Relaxed structures from a DFT study of the etch step (*Si)2(*SiF)GeF → the surface without it + GeF2(g) (GeF2 leaving, with its neighbour's F) on Si0.5Ge0.5(100)-(2×1), with one F on each dimer atom

They can include metastable forms and reference structures, such as a clean host or a free molecule. Learned potentials proposed many of the starting structures, and made any amorphous part.

A slab (F6Ge27H16Si28), relaxed in r2SCAN+rVV10 with the first 32 atoms held:
77
Lattice="11.0667 0 0 0 11.0667 0 0 0 25" pbc="T T F"
H 3.598 0.842 6.015
H 9.121 0.841 6.005
H 4.704 1.916 6.021
H 10.257 1.954 6.036
H 0.807 3.582 6.037
H 6.372 3.599 6.016
H 1.93 4.685 6.029
H 7.483 4.721 6.046
H 9.133 6.326 6.044
H 3.584 6.371 6
H 4.724 7.489 6.036
H 10.237 7.505 6.044
H 0.831 9.102 6.049
H 6.342 9.119 6.042
H 1.928 10.234 6.016
H 7.467 10.225 6.018
Ge 2.767 0 6.959
Ge 8.3 0 6.959
Si 0 2.767 6.959
Ge 5.533 2.767 6.959
Ge 2.767 5.533 6.959
Si 8.3 5.533 6.959
Si 0 8.3 6.959
Si 5.533 8.3 6.959
Si 1.383 1.383 8.343
Ge 6.917 1.383 8.343
Si 4.15 4.15 8.343
Ge 9.683 4.15 8.343
Si 1.383 6.917 8.343
Si 6.917 6.917 8.343
Ge 4.15 9.683 8.343
Ge 9.683 9.683 8.343
Si 5.522 0.007 9.706
Si 2.734 2.799 9.67
Si 0.072 5.491 9.683
Ge 5.552 5.523 9.736
Si 8.248 8.314 9.675
Ge 0.006 0.025 9.764
Ge 8.324 2.754 9.805
Ge 2.747 8.282 9.761
Ge 9.68 6.888 10.912
Ge 4.108 1.402 11.026
Si 1.385 4.103 11.119
Si 6.966 4.2 11.127
Si 1.371 9.679 11.106
Ge 6.874 9.699 11.119
Si 9.704 1.366 11.208
Ge 4.189 6.927 11.221
Ge 5.546 2.803 12.418
Si 8.36 5.628 12.405
Ge 10.976 8.268 12.394
Si 2.747 11.051 12.402
Si 0.035 2.725 12.528
Ge 2.747 5.481 12.59
Si 5.58 8.334 12.628
Ge 8.309 11.031 12.614
Si 1.345 1.228 13.848
Ge 9.781 4.3 13.842
Si 7.267 7.156 13.842
Ge 1.199 6.885 13.94
Si 9.46 9.342 13.885
Si 4.098 9.757 13.852
Ge 6.857 1.429 13.961
Ge 4.291 4.193 13.995
Ge 2.199 8.821 15.037
Si 0.287 10.419 15.034
Si 5.007 0.448 15.129
Ge 3.252 2.186 15.116
Ge 7.862 3.391 15.069
Si 6.256 5.298 15.087
Si 0.549 4.999 15.229
F 11.046 10.862 16.537
F 5.371 0.017 16.623
F 5.885 5.64 16.601
F 8.282 3.04 16.729
F 2.625 8.478 16.698
F 2.815 2.505 16.774

A slab (F6Ge27H16Si28), relaxed in r2SCAN+rVV10 with the first 32 atoms held:
77
Lattice="11.0667 0 0 0 11.0667 0 0 0 25" pbc="T T F"
H 3.598 0.842 6.015
H 9.121 0.841 6.005
H 4.704 1.916 6.021
H 10.257 1.954 6.036
H 0.807 3.582 6.037
H 6.372 3.599 6.016
H 1.93 4.685 6.029
H 7.483 4.721 6.046
H 9.133 6.326 6.044
H 3.584 6.371 6
H 4.724 7.489 6.036
H 10.237 7.505 6.044
H 0.831 9.102 6.049
H 6.342 9.119 6.042
H 1.928 10.234 6.016
H 7.467 10.225 6.018
Ge 2.767 0 6.959
Ge 8.3 0 6.959
Si 0 2.767 6.959
Ge 5.533 2.767 6.959
Ge 2.767 5.533 6.959
Si 8.3 5.533 6.959
Si 0 8.3 6.959
Si 5.533 8.3 6.959
Si 1.383 1.383 8.343
Ge 6.917 1.383 8.343
Si 4.15 4.15 8.343
Ge 9.683 4.15 8.343
Si 1.383 6.917 8.343
Si 6.917 6.917 8.343
Ge 4.15 9.683 8.343
Ge 9.683 9.683 8.343
Si 5.522 0.007 9.705
Si 2.734 2.799 9.664
Si 0.07 5.492 9.683
Ge 5.547 5.532 9.731
Si 8.252 8.31 9.684
Ge 11.065 0.03 9.77
Ge 8.324 2.754 9.804
Ge 2.747 8.283 9.758
Ge 9.684 6.877 10.934
Ge 4.104 1.401 11.021
Si 1.391 4.107 11.108
Si 6.952 4.194 11.115
Si 1.373 9.681 11.105
Ge 6.875 9.704 11.122
Si 9.704 1.382 11.22
Ge 4.186 6.928 11.22
Ge 5.537 2.802 12.413
Si 8.335 5.615 12.407
Ge 10.984 8.268 12.408
Si 2.741 11.058 12.398
Si 0.043 2.745 12.531
Ge 2.748 5.484 12.572
Si 5.569 8.345 12.626
Ge 8.304 11.042 12.616
Si 1.329 1.229 13.841
Si 7.252 7.162 13.847
Ge 9.779 4.267 13.858
Si 9.449 9.346 13.891
Si 4.082 9.761 13.854
Ge 6.839 1.429 13.965
Ge 4.284 4.203 13.979
Ge 1.251 6.829 13.952
Ge 2.171 8.823 15.021
Si 0.271 10.422 15.04
Si 4.981 0.459 15.13
Ge 3.23 2.205 15.1
Ge 7.828 3.404 15.058
Si 6.236 5.308 15.095
Si 10.36 6.192 15.163
F 11.037 10.875 16.54
F 5.335 0.044 16.629
F 5.848 5.656 16.602
F 2.748 2.585 16.733
F 8.279 3.053 16.711
F 2.601 8.481 16.683

A slab (F6Ge27H16Si28), relaxed in r2SCAN+rVV10 with the first 32 atoms held:
77
Lattice="11.0667 0 0 0 11.0667 0 0 0 25" pbc="T T F"
H 3.598 0.842 6.015
H 9.121 0.841 6.005
H 4.704 1.916 6.021
H 10.257 1.954 6.036
H 0.807 3.582 6.037
H 6.372 3.599 6.016
H 1.93 4.685 6.029
H 7.483 4.721 6.046
H 9.133 6.326 6.044
H 3.584 6.371 6
H 4.724 7.489 6.036
H 10.237 7.505 6.044
H 0.831 9.102 6.049
H 6.342 9.119 6.042
H 1.928 10.234 6.016
H 7.467 10.225 6.018
Ge 2.767 0 6.959
Ge 8.3 0 6.959
Si 0 2.767 6.959
Ge 5.533 2.767 6.959
Ge 2.767 5.533 6.959
Si 8.3 5.533 6.959
Si 0 8.3 6.959
Si 5.533 8.3 6.959
Si 1.383 1.383 8.343
Ge 6.917 1.383 8.343
Si 4.15 4.15 8.343
Ge 9.683 4.15 8.343
Si 1.383 6.917 8.343
Si 6.917 6.917 8.343
Ge 4.15 9.683 8.343
Ge 9.683 9.683 8.343
Si 2.751 2.78 9.66
Si 0.06 5.504 9.699
Ge 5.544 5.528 9.743
Si 8.24 8.321 9.666
Si 5.538 11.058 9.709
Ge 0.001 0.039 9.78
Ge 8.329 2.76 9.792
Ge 2.735 8.28 9.751
Ge 9.643 6.914 10.932
Ge 4.128 1.376 11.024
Si 1.41 4.092 11.088
Si 6.966 4.182 11.117
Si 1.374 9.676 11.111
Ge 6.888 9.688 11.138
Si 9.719 1.43 11.219
Ge 4.142 6.919 11.217
Ge 5.559 2.782 12.415
Si 8.366 5.585 12.411
Ge 10.999 8.24 12.417
Si 2.769 11.027 12.402
Ge 8.329 0.019 12.575
Si 0.078 2.781 12.553
Ge 2.716 5.455 12.594
Si 5.53 8.314 12.596
Si 1.423 1.269 13.836
Si 7.045 6.987 13.843
Ge 9.992 4.503 13.871
Ge 0.986 6.609 13.933
Si 9.628 9.596 13.909
Si 4.052 9.672 13.863
Ge 6.921 1.467 13.962
Ge 4.249 4.127 13.983
Si 0.41 10.534 15.024
Si 5.034 0.408 15.122
Ge 3.288 2.158 15.105
Ge 7.971 3.504 15.1
Si 6.136 5.186 15.072
Si 8.96 7.666 15.062
Ge 2.07 8.674 15.051
F 0.081 10.938 16.536
F 5.794 5.593 16.58
F 5.407 11.049 16.614
F 2.808 2.515 16.745
F 2.563 8.429 16.707
F 8.278 3.076 16.762
